Relaxed point defects in Sc5Mg4In3S16 (P1)

Each is one defect in a periodic cell, named by the atoms that it adds and removes. Nearby atoms may have rearranged, and its site needn't be the most stable one. Unless it was free, the lattice is the bulk crystal's, which may come from another functional.

F in place of one S atom (FIn6Mg8S31Sc10, charge +1), loosely relaxed in r2SCAN+rVV10:
56
Lattice="-7.5471 -7.5358 0.0102 -7.5503 7.539 0.0087 -7.5353 0.0027 -10.6284" pbc="T T T"
Sc -15.025 -5.72 -10.595
S -20.772 0.036 -10.6
Sc -18.922 1.798 -10.568
S -16.96 3.604 -10.571
S -16.969 -3.944 -10.53
S -16.972 0.113 -10.516
S -9.412 0.084 -10.513
Mg -13.203 -1.894 -9.246
Mg -13.475 5.568 -9.133
F -15.229 5.306 -8.247
S -15.206 1.895 -8.052
S -11.2 1.943 -8.056
S -7.694 1.835 -8.03
S -18.63 1.946 -8.019
Sc -16.818 3.898 -8.017
Sc -16.974 -3.664 -7.942
S -15.217 -1.892 -7.894
S -11.098 -1.897 -7.925
Mg -16.99 -0.07 -7.937
Mg -9.557 0.081 -7.937
S -11.308 5.619 -7.896
In -13.152 -5.674 -6.669
In -13.198 1.859 -6.609
S -9.347 -3.606 -5.442
Mg -15.086 -1.858 -5.367
Sc -11.319 -1.886 -5.378
S -9.383 -0.167 -5.435
S -16.996 -0.132 -5.39
S -9.454 3.888 -5.384
Sc -11.343 5.674 -5.365
S -5.703 -0.153 -5.253
S -13.183 -3.657 -5.227
S -13.177 -0.134 -5.196
S -13.257 3.907 -5.201
Mg -7.577 -1.852 -5.018
In -9.416 -5.658 -4.021
In -9.442 1.848 -4.008
S -14.942 -1.891 -2.774
S -11.426 -1.904 -2.765
S -3.9 -1.901 -2.754
S -7.355 -1.895 -2.592
Mg -13.218 -0.033 -2.596
Mg -5.631 0.006 -2.643
S -7.419 1.867 -2.584
S -3.881 1.89 -2.583
Sc -13.183 3.732 -2.602
Sc -5.671 3.765 -2.645
S -11.437 1.841 -2.537
S -14.972 1.874 -2.543
In -9.398 5.645 -1.384
In -9.444 -1.904 -1.306
S -5.633 0.093 -0.057
S -5.678 3.646 -0.071
S -5.646 -3.937 -0.04
Sc -7.482 1.814 -0.005
Sc -3.829 1.847 0.002

F in place of one S atom (FIn6Mg8S31Sc10, charge -1), loosely relaxed in r2SCAN+rVV10:
56
Lattice="-7.5471 -7.5358 0.0102 -7.5503 7.539 0.0087 -7.5353 0.0027 -10.6284" pbc="T T T"
S -17.019 -3.966 -10.606
Sc -18.905 1.844 -10.593
Sc -15.088 1.849 -10.567
S -16.981 0.093 -10.531
S -16.986 3.634 -10.529
Mg -13.212 -1.923 -9.25
Mg -13.217 5.669 -9.245
S -11.171 1.858 -8.091
S -7.666 1.865 -8.093
Sc -16.944 -3.716 -7.977
Mg -9.406 -0.067 -7.988
S -18.673 1.863 -8.037
S -15.236 1.865 -8.019
Sc -9.382 -3.673 -7.886
S -15.191 -1.953 -7.913
S -18.751 -1.933 -7.897
S -11.205 -1.9 -7.907
S -7.639 -1.855 -7.916
Mg -16.948 -0.115 -7.897
In -13.175 -5.692 -6.663
In -13.19 1.85 -6.617
S -9.396 -3.586 -5.415
Mg -15.065 -1.883 -5.368
Sc -11.255 -1.908 -5.37
Mg -7.507 -1.853 -5.383
S -16.928 -0.205 -5.396
S -9.404 -0.132 -5.413
S -9.41 3.868 -5.408
Sc -11.244 5.715 -5.36
S -13.161 -3.709 -5.16
S -13.162 -0.156 -5.198
S -13.162 3.895 -5.226
S -5.604 -0.079 -5.138
In -9.473 1.851 -4.031
In -9.822 -5.694 -3.756
S -7.378 -1.87 -2.765
S -11.454 -1.975 -2.732
S -14.914 -1.932 -2.741
S -3.92 -1.838 -2.734
Mg -13.203 -0.003 -2.632
Mg -5.705 0.054 -2.561
S -14.903 1.887 -2.557
Sc -13.238 3.728 -2.65
Sc -5.702 3.694 -2.591
S -11.421 1.873 -2.544
S -7.505 1.884 -2.529
F -4.585 1.869 -2.099
In -9.388 -1.906 -1.385
In -9.406 5.636 -1.395
Sc -7.471 -5.705 -0.073
S -5.644 -3.9 -0.073
S -13.185 0.08 -0.061
S -5.717 0.078 -0.013
S -1.931 0.145 -0.001
Sc -3.912 1.824 -0.003
S -5.709 3.651 -0.023

F in place of one S atom (FIn6Mg8S31Sc10, atomic moments summing to 0.6 μB), loosely relaxed in r2SCAN+rVV10:
56
Lattice="-7.5471 -7.5358 0.0102 -7.5503 7.539 0.0087 -7.5353 0.0027 -10.6284" pbc="T T T"
S -17.02 -3.956 -10.6
Sc -18.92 1.839 -10.594
Sc -15.081 1.842 -10.572
S -16.988 0.098 -10.53
S -16.991 3.626 -10.532
Mg -13.228 -1.913 -9.244
Mg -13.234 5.662 -9.24
S -11.171 1.86 -8.096
S -7.687 1.865 -8.075
Sc -16.961 -3.706 -7.967
Mg -9.425 -0.074 -7.977
S -18.676 1.863 -8.035
S -15.241 1.867 -8.016
Sc -9.393 -3.68 -7.919
S -15.209 -1.937 -7.891
S -11.217 -1.912 -7.888
S -7.659 -1.868 -7.893
Mg -16.957 -0.102 -7.92
S -11.219 5.616 -7.887
In -13.182 -5.694 -6.673
In -13.18 1.848 -6.635
S -9.405 -3.616 -5.387
Mg -15.056 -1.908 -5.353
Sc -11.297 -1.89 -5.354
Mg -7.507 -1.833 -5.362
S -16.94 -0.188 -5.377
S -9.426 -0.139 -5.4
S -9.43 3.874 -5.396
Sc -11.297 5.686 -5.352
S -13.162 -3.72 -5.159
S -13.182 -0.147 -5.191
S -13.185 3.885 -5.212
S -5.608 -0.074 -5.139
In -9.476 1.851 -4.015
In -9.55 -5.694 -3.945
S -7.373 -1.862 -2.761
S -11.447 -1.981 -2.725
S -14.91 -1.937 -2.745
S -3.912 -1.837 -2.731
Sc -5.674 -3.776 -2.641
Mg -13.203 -0.024 -2.624
Mg -5.678 0.07 -2.573
S -14.944 1.884 -2.564
Sc -5.688 3.687 -2.592
S -11.445 1.876 -2.542
S -7.488 1.881 -2.532
F -4.462 1.886 -2.172
In -9.38 -1.895 -1.377
In -9.392 5.627 -1.389
S -5.665 -3.906 -0.067
S -13.211 0.084 -0.058
Sc -7.498 -5.708 -0.026
S -5.702 0.085 -0.031
S -1.935 0.135 0.002
Sc -3.902 1.828 -0.014
S -5.702 3.642 -0.033

F in place of one S atom (FIn6Mg8S31Sc10, charge +1), relaxed in HSE06:
56
Lattice="-7.5471 -7.5358 0.0102 -7.5503 7.539 0.0087 -7.5353 0.0027 -10.6284" pbc="T T T"
Sc -15.034 -5.721 -10.6
S -20.774 0.045 -10.602
Sc -18.918 1.796 -10.576
S -16.966 3.606 -10.563
S -16.971 -3.938 -10.516
S -16.975 0.101 -10.514
S -9.416 0.077 -10.51
Mg -13.2 -1.895 -9.248
Mg -13.459 5.561 -9.146
F -15.211 5.287 -8.235
S -11.204 1.948 -8.064
S -7.695 1.841 -8.029
S -18.631 1.947 -8.023
S -15.205 1.889 -8.047
Sc -16.81 3.896 -8.015
Sc -16.972 -3.658 -7.934
S -15.215 -1.888 -7.89
S -11.088 -1.896 -7.923
Mg -16.992 -0.074 -7.932
Mg -9.564 0.09 -7.932
S -11.304 5.619 -7.897
In -13.153 -5.673 -6.669
In -13.199 1.865 -6.606
S -9.346 -3.608 -5.443
Mg -15.086 -1.854 -5.366
Sc -11.317 -1.884 -5.373
S -9.383 -0.16 -5.429
S -16.99 -0.122 -5.384
S -9.447 3.883 -5.379
Sc -11.336 5.675 -5.367
S -5.703 -0.152 -5.257
S -13.185 -3.659 -5.228
S -13.179 -0.128 -5.199
S -13.259 3.909 -5.197
Mg -7.578 -1.849 -5.012
In -9.417 -5.655 -4.019
In -9.442 1.85 -4.003
S -14.947 -1.89 -2.771
S -11.427 -1.903 -2.761
S -3.902 -1.906 -2.755
Sc -5.671 3.769 -2.65
S -7.356 -1.895 -2.583
Mg -13.22 -0.034 -2.597
Mg -5.632 0.004 -2.646
S -14.97 1.874 -2.551
S -7.415 1.87 -2.588
S -3.887 1.892 -2.595
Sc -13.187 3.732 -2.604
S -11.443 1.841 -2.545
In -9.403 5.64 -1.38
In -9.445 -1.91 -1.302
S -5.636 0.099 -0.062
S -5.678 3.629 -0.084
S -5.646 -3.944 -0.049
Sc -7.495 1.812 -0.006
Sc -3.822 1.846 -0.012

F in place of one S atom (FIn6Mg8S31Sc10, atomic moments summing to 0.6 μB), relaxed in HSE06:
56
Lattice="-7.5471 -7.5358 0.0102 -7.5503 7.539 0.0087 -7.5353 0.0027 -10.6284" pbc="T T T"
Sc -15.039 -5.71 -10.603
S -20.775 0.045 -10.603
Sc -18.912 1.805 -10.574
S -16.959 3.597 -10.568
S -16.973 -3.944 -10.524
S -16.972 0.121 -10.519
S -9.415 0.1 -10.507
Mg -13.199 -1.89 -9.25
Mg -13.435 5.554 -9.159
F -15.173 5.222 -8.228
S -15.221 1.87 -8.067
S -11.236 1.969 -8.067
S -7.71 1.835 -8.042
S -18.643 1.94 -8.024
Sc -16.807 3.879 -8.026
Sc -16.976 -3.672 -7.947
S -15.217 -1.895 -7.896
S -11.087 -1.898 -7.935
Mg -17 -0.075 -7.943
Mg -9.621 0.126 -7.932
S -11.299 5.623 -7.898
In -13.17 -5.681 -6.666
In -13.231 1.852 -6.597
S -9.337 -3.611 -5.452
Mg -15.078 -1.864 -5.368
Sc -11.306 -1.896 -5.377
S -9.375 -0.172 -5.446
S -16.988 -0.143 -5.394
S -9.447 3.882 -5.392
Sc -11.336 5.662 -5.355
S -5.694 -0.17 -5.252
S -13.177 -3.653 -5.234
S -13.168 -0.152 -5.194
S -13.253 3.906 -5.195
Mg -7.564 -1.858 -5.026
In -9.413 -5.665 -4.025
In -9.444 1.843 -4.007
S -14.947 -1.893 -2.774
S -11.435 -1.909 -2.781
S -3.91 -1.909 -2.766
Sc -5.671 3.769 -2.664
S -7.362 -1.899 -2.596
Mg -13.219 -0.045 -2.596
Mg -5.634 -0.008 -2.649
S -7.41 1.864 -2.595
S -3.887 1.887 -2.596
Sc -13.189 3.735 -2.604
S -11.448 1.836 -2.543
S -14.963 1.87 -2.549
In -9.41 5.647 -1.375
In -9.456 -1.902 -1.304
S -5.63 0.097 -0.069
S -5.677 3.64 -0.094
S -5.644 -3.933 -0.044
Sc -7.492 1.816 -0.02
Sc -3.819 1.852 -0.017
